Relaxed structures: F-43m BP(100) on Fddd RuGa2(010)

4 cells of BP(100) on 2 of RuGa2(010), with [010] along [100]; the film is strained by +4.1% and −4.3% in the plane and +0.5% along its normal. The learned potential PET-MAD placed the film on the substrate, for up to three pairs of terminations. DFT then relaxed up to 6 Å on each side of the interface, with the rest of the substrate held and the rest of the film rigid, and the same atoms of each slab alone.

The interface (40 B, 44 Ga, 40 P and 22 Ru atoms), relaxed in r2SCAN+rVV10:
146
Lattice="4.7142 0 0 0 8.6683 0 0 0 57.6" pbc="T T F"
Ga 2.378 4.318 6.65
Ga 0.021 8.652 6.65
Ru 1.189 2.159 7.394
Ru 3.546 6.493 7.394
Ga 0.018 4.331 7.833
Ga 2.375 8.665 7.833
Ga 3.542 2.168 8.487
Ga 1.185 6.502 8.487
Ru 2.36 4.332 9.352
Ru 0.003 8.666 9.352
Ga 1.183 2.163 9.914
Ga 3.54 6.497 9.914
Ga 0.002 4.331 10.647
Ga 2.359 8.665 10.647
Ru 3.538 2.166 11.342
Ru 1.181 6.5 11.342
Ga 0 0 11.957
Ga 2.357 4.334 11.957
Ga 1.179 2.167 12.677
Ga 3.536 6.501 12.677
Ru 2.357 0 13.337
Ru 0 4.334 13.337
Ga 3.536 2.167 13.996
Ga 1.179 6.501 13.996
Ga 0 0 14.717
Ga 2.357 4.334 14.717
Ru 1.179 2.167 15.376
Ru 3.536 6.501 15.376
Ga 2.357 0 16.036
Ga 0 4.334 16.036
Ga 3.536 2.167 16.756
Ga 1.179 6.501 16.756
Ru 0 0 17.416
Ru 2.357 4.334 17.416
Ga 1.179 2.167 18.075
Ga 3.536 6.501 18.075
Ga 2.357 0 18.796
Ga 0 4.334 18.796
Ru 3.536 2.167 19.455
Ru 1.179 6.501 19.455
Ga 0 0 20.114
Ga 2.357 4.334 20.114
Ga 1.179 2.167 20.835
Ga 3.536 6.501 20.835
Ru 2.357 0 21.494
Ru 0 4.334 21.494
Ga 3.536 2.167 22.154
Ga 1.179 6.501 22.154
Ga 0 0 22.874
Ga 2.357 4.334 22.874
Ru 1.183 2.152 23.544
Ru 3.522 6.519 23.547
Ga 4.712 4.333 24.117
Ga 2.358 0.009 24.209
Ga 3.541 2.157 24.896
Ga 1.164 6.526 24.885
Ru 2.353 4.35 25.506
Ru 4.71 8.665 25.65
Ga 3.533 6.518 26.311
Ga 1.187 2.143 26.402
Ga 0.12 4.308 26.729
Ga 2.334 8.654 27.008
Ru 3.441 2.234 27.541
Ru 1.193 6.445 27.607
Ga 2.729 4.597 28.03
Ga 4.646 0.032 28.391
B 2.319 2.11 29.145
B 2.146 6.76 29.292
P 3.414 3.384 30.049
P 0.901 5.553 30.043
P 1.028 1.209 30.111
P 3.422 7.747 30.163
B 4.597 2.326 31.238
B 2.175 4.478 31.17
B 2.216 0.158 31.272
B 4.545 6.643 31.281
P 3.391 1.26 32.379
P 1.041 3.401 32.363
P 3.36 5.548 32.362
P 1.028 7.726 32.388
B 4.565 0.156 33.513
B 2.214 2.33 33.519
B 4.555 4.474 33.498
B 2.197 6.64 33.516
P 1.03 1.236 34.648
P 1.02 5.558 34.645
P 3.385 7.731 34.645
P 3.389 3.402 34.653
B 2.205 0.147 35.785
B 4.562 2.314 35.785
B 2.205 4.481 35.785
B 4.562 6.648 35.785
P 3.383 1.23 36.923
P 1.026 3.397 36.923
P 3.383 5.565 36.923
P 1.026 7.732 36.923
B 4.562 0.147 38.06
B 2.205 2.314 38.06
B 4.562 4.481 38.06
B 2.205 6.648 38.06
P 1.026 1.23 39.198
P 3.383 3.397 39.198
P 1.026 5.565 39.198
P 3.383 7.732 39.198
B 2.205 0.147 40.335
B 4.562 2.314 40.335
B 2.205 4.481 40.335
B 4.562 6.648 40.335
P 3.383 1.23 41.473
P 1.026 3.397 41.473
P 3.383 5.565 41.473
P 1.026 7.732 41.473
B 4.562 0.147 42.61
B 2.205 2.314 42.61
B 4.562 4.481 42.61
B 2.205 6.648 42.61
P 1.026 1.23 43.747
P 3.383 3.397 43.747
P 1.026 5.565 43.747
P 3.383 7.732 43.747
B 2.205 0.147 44.885
B 4.562 2.314 44.885
B 2.205 4.481 44.885
B 4.562 6.648 44.885
P 3.383 1.23 46.022
P 1.026 3.397 46.022
P 3.383 5.565 46.022
P 1.026 7.732 46.022
B 4.562 0.146 47.159
B 2.205 2.313 47.157
B 4.562 4.481 47.159
B 2.205 6.648 47.157
P 1.03 1.233 48.289
P 3.378 3.397 48.29
P 1.03 5.567 48.289
P 3.378 7.731 48.29
B 2.202 0.147 49.438
B 4.562 2.315 49.439
B 2.202 4.481 49.438
B 4.562 6.649 49.439
P 3.281 1.33 50.634
P 1.135 3.288 50.643
P 3.281 5.664 50.634
P 1.135 7.622 50.643
B 4.562 0.138 50.893
B 4.562 4.472 50.893

The strained slab of F-43m BP(100) alone (40 B and 40 P atoms), relaxed in r2SCAN+rVV10:
80
Lattice="4.7142 0 0 0 8.6683 0 0 0 34.56" pbc="T T F"
B 2.229 2.714 6.781
B 2.231 7.048 6.78
P 0.937 1.526 6.946
P 3.524 3.897 6.944
P 0.939 5.86 6.945
P 3.526 8.231 6.944
B 2.23 0.543 8.176
B 4.587 2.711 8.19
B 2.23 4.877 8.178
B 4.588 7.044 8.19
P 3.414 1.625 9.316
P 1.046 3.796 9.317
P 3.414 5.959 9.317
P 1.047 8.13 9.316
B 4.588 0.543 10.457
B 2.23 2.71 10.451
B 4.587 4.877 10.459
B 2.23 7.045 10.451
P 1.051 1.628 11.591
P 3.409 3.792 11.591
P 1.051 5.962 11.591
P 3.41 8.127 11.591
B 2.23 0.543 12.73
B 4.587 2.71 12.73
B 2.23 4.877 12.73
B 4.587 7.044 12.73
P 3.409 1.627 13.867
P 1.052 3.794 13.867
P 3.409 5.961 13.867
P 1.052 8.128 13.867
B 4.587 0.543 15.004
B 2.23 2.71 15.004
B 4.587 4.877 15.004
B 2.23 7.044 15.004
P 1.052 1.627 16.142
P 3.409 3.794 16.142
P 1.052 5.961 16.142
P 3.409 8.128 16.142
B 2.23 0.543 17.279
B 4.587 2.71 17.279
B 2.23 4.877 17.279
B 4.587 7.044 17.279
P 3.409 1.627 18.417
P 1.052 3.794 18.417
P 3.409 5.961 18.417
P 1.052 8.128 18.417
B 4.587 0.543 19.554
B 2.23 2.71 19.554
B 4.587 4.877 19.554
B 2.23 7.044 19.554
P 1.052 1.627 20.692
P 3.409 3.794 20.692
P 1.052 5.961 20.692
P 3.409 8.128 20.692
B 2.23 0.543 21.829
B 4.587 2.71 21.829
B 2.23 4.877 21.829
B 4.587 7.044 21.829
P 3.409 1.627 22.966
P 1.052 3.794 22.966
P 3.409 5.961 22.966
P 1.052 8.128 22.966
B 4.587 0.543 24.103
B 2.23 2.71 24.101
B 4.587 4.877 24.103
B 2.23 7.044 24.101
P 1.056 1.629 25.233
P 3.403 3.793 25.234
P 1.056 5.963 25.233
P 3.403 8.128 25.234
B 2.227 0.543 26.382
B 4.588 2.712 26.383
B 2.227 4.878 26.382
B 4.588 7.046 26.383
P 3.307 1.726 27.578
P 1.16 3.684 27.587
P 3.307 6.061 27.578
P 1.16 8.018 27.587
B 4.587 0.534 27.837
B 4.587 4.869 27.837

The interface (40 B, 44 Ga, 40 P and 22 Ru atoms), relaxed in r2SCAN+rVV10:
146
Lattice="4.7142 0 0 0 8.6683 0 0 0 60.48" pbc="T T F"
Ga 2.378 4.318 7.624
Ga 0.021 8.652 7.624
Ru 1.189 2.159 8.368
Ru 3.546 6.493 8.368
Ga 0.018 4.331 8.806
Ga 2.375 8.665 8.806
Ga 3.542 2.168 9.461
Ga 1.185 6.502 9.461
Ru 2.36 4.332 10.325
Ru 0.003 8.666 10.325
Ga 1.183 2.163 10.888
Ga 3.54 6.497 10.888
Ga 0.002 4.331 11.621
Ga 2.359 8.665 11.621
Ru 3.538 2.166 12.316
Ru 1.181 6.5 12.316
Ga 0 0 12.931
Ga 2.357 4.334 12.931
Ga 1.179 2.167 13.651
Ga 3.536 6.501 13.651
Ru 2.357 0 14.311
Ru 0 4.334 14.311
Ga 3.536 2.167 14.97
Ga 1.179 6.501 14.97
Ga 0 0 15.691
Ga 2.357 4.334 15.691
Ru 1.179 2.167 16.35
Ru 3.536 6.501 16.35
Ga 2.357 0 17.009
Ga 0 4.334 17.009
Ga 3.536 2.167 17.73
Ga 1.179 6.501 17.73
Ru 0 0 18.389
Ru 2.357 4.334 18.389
Ga 1.179 2.167 19.049
Ga 3.536 6.501 19.049
Ga 2.357 0 19.769
Ga 0 4.334 19.769
Ru 3.536 2.167 20.429
Ru 1.179 6.501 20.429
Ga 0 0 21.088
Ga 2.357 4.334 21.088
Ga 1.179 2.167 21.809
Ga 3.536 6.501 21.809
Ru 2.357 0 22.468
Ru 0 4.334 22.468
Ga 3.536 2.167 23.128
Ga 1.179 6.501 23.128
Ga 0 0 23.848
Ga 2.357 4.334 23.848
Ru 1.164 2.174 24.5
Ru 3.525 6.507 24.525
Ga 2.366 0.025 25.13
Ga 4.712 4.347 25.159
Ga 1.186 6.535 25.845
Ga 3.525 2.187 25.881
Ru 2.325 4.316 26.543
Ru 4.69 0.056 26.594
Ga 1.163 2.172 27.173
Ga 3.552 6.503 27.25
Ga 2.328 0.027 27.818
Ga 0.108 4.349 27.938
Ru 1.216 6.539 28.39
Ru 3.487 2.112 28.773
Ga 2.711 4.628 29.271
Ga 4.413 8.604 29.594
P 1.446 2.485 29.8
P 2.548 7.041 30.146
B 3.108 1.645 30.945
B 1.027 7.82 31.042
B 3.36 5.648 31.141
B 1.082 3.436 31.334
P 2.132 0.362 32.098
P 4.39 2.526 32.208
P 4.598 6.723 32.182
P 2.19 4.652 32.298
B 0.95 1.402 33.315
B 3.355 7.9 33.26
B 3.333 3.577 33.443
B 0.995 5.72 33.408
P 4.509 0.303 34.45
P 2.134 2.47 34.498
P 4.529 4.653 34.535
P 2.181 6.836 34.47
B 3.335 1.387 35.616
B 0.981 3.56 35.649
B 3.34 5.748 35.635
B 0.984 7.905 35.612
P 2.156 0.32 36.764
P 4.513 2.487 36.764
P 2.156 4.654 36.764
P 4.513 6.821 36.764
B 0.978 1.404 37.902
B 3.335 3.571 37.902
B 0.978 5.738 37.902
B 3.335 7.905 37.902
P 4.513 0.32 39.039
P 2.156 2.487 39.039
P 4.513 4.654 39.039
P 2.156 6.821 39.039
B 3.335 1.404 40.177
B 0.978 3.571 40.177
B 3.335 5.738 40.177
B 0.978 7.905 40.177
P 2.156 0.32 41.314
P 4.513 2.487 41.314
P 2.156 4.654 41.314
P 4.513 6.821 41.314
B 0.978 1.404 42.452
B 3.335 3.571 42.452
B 0.978 5.738 42.452
B 3.335 7.905 42.452
P 4.513 0.32 43.589
P 2.156 2.487 43.589
P 4.513 4.654 43.589
P 2.156 6.821 43.589
B 3.335 1.404 44.726
B 0.978 3.571 44.726
B 3.335 5.738 44.726
B 0.978 7.905 44.726
P 2.156 0.32 45.864
P 4.513 2.487 45.864
P 2.156 4.654 45.864
P 4.513 6.821 45.864
B 0.978 1.404 47.001
B 3.335 3.571 47.001
B 0.978 5.738 47.001
B 3.335 7.905 47.001
P 2.156 2.487 48.119
P 2.156 6.821 48.119
P 4.514 0.32 48.155
P 4.514 4.654 48.155
B 3.3 1.428 49.273
B 1.012 3.544 49.272
B 3.3 5.762 49.273
B 1.012 7.878 49.272
P 4.512 2.489 50.394
P 4.512 6.823 50.394
P 2.154 0.318 50.467
P 2.154 4.652 50.467
B 0.636 1.086 51.413
B 3.674 3.889 51.414
B 0.636 5.42 51.413
B 3.674 8.224 51.414
P 4.494 0.341 52.882
P 4.494 4.675 52.882

The strained slab of F-43m BP(100) alone (40 B and 40 P atoms), relaxed in r2SCAN+rVV10:
80
Lattice="4.7142 0 0 0 8.6683 0 0 0 38.4" pbc="T T F"
P 1.719 2.139 7.685
P 1.718 6.473 7.683
B 2.909 1.738 9.068
B 1.24 3.284 9.051
B 2.908 6.072 9.067
B 1.24 7.617 9.05
P 4.407 2.558 10.034
P 4.407 6.891 10.033
P 2.133 0.295 10.106
P 2.132 4.631 10.107
B 0.892 1.413 11.19
B 0.891 5.748 11.19
B 3.322 3.631 11.269
B 3.322 7.964 11.269
P 2.1 2.516 12.347
P 2.099 6.85 12.347
P 4.47 0.362 12.396
P 4.47 4.696 12.397
B 3.276 1.442 13.509
B 0.937 3.601 13.508
B 3.276 5.777 13.508
B 0.936 7.936 13.508
P 2.104 0.355 14.646
P 4.461 2.523 14.646
P 2.104 4.69 14.646
P 4.461 6.857 14.646
B 0.926 1.439 15.783
B 3.283 3.606 15.783
B 0.926 5.773 15.783
B 3.283 7.94 15.783
P 4.461 0.355 16.921
P 2.104 2.523 16.921
P 4.461 4.69 16.921
P 2.104 6.857 16.921
B 3.283 1.439 18.058
B 0.926 3.606 18.058
B 3.283 5.773 18.058
B 0.926 7.94 18.058
P 2.104 0.355 19.196
P 4.461 2.523 19.196
P 2.104 4.69 19.196
P 4.461 6.857 19.196
B 0.926 1.439 20.333
B 3.283 3.606 20.333
B 0.926 5.773 20.333
B 3.283 7.94 20.333
P 4.461 0.355 21.471
P 2.104 2.523 21.471
P 4.461 4.69 21.471
P 2.104 6.857 21.471
B 3.283 1.439 22.608
B 0.926 3.606 22.608
B 3.283 5.773 22.608
B 0.926 7.94 22.608
P 2.104 0.355 23.745
P 4.461 2.523 23.745
P 2.104 4.69 23.745
P 4.461 6.857 23.745
B 0.926 1.439 24.883
B 3.283 3.606 24.883
B 0.926 5.773 24.883
B 3.283 7.94 24.883
P 4.462 0.356 26.036
P 2.105 2.523 26
P 4.462 4.69 26.036
P 2.105 6.857 26
B 3.248 1.463 27.155
B 0.96 3.579 27.154
B 3.248 5.797 27.155
B 0.96 7.913 27.154
P 2.103 0.353 28.348
P 4.461 2.524 28.276
P 2.103 4.687 28.348
P 4.461 6.859 28.276
B 0.584 1.121 29.294
B 3.623 3.925 29.296
B 0.584 5.455 29.294
B 3.623 8.259 29.296
P 4.442 0.376 30.763
P 4.442 4.71 30.763
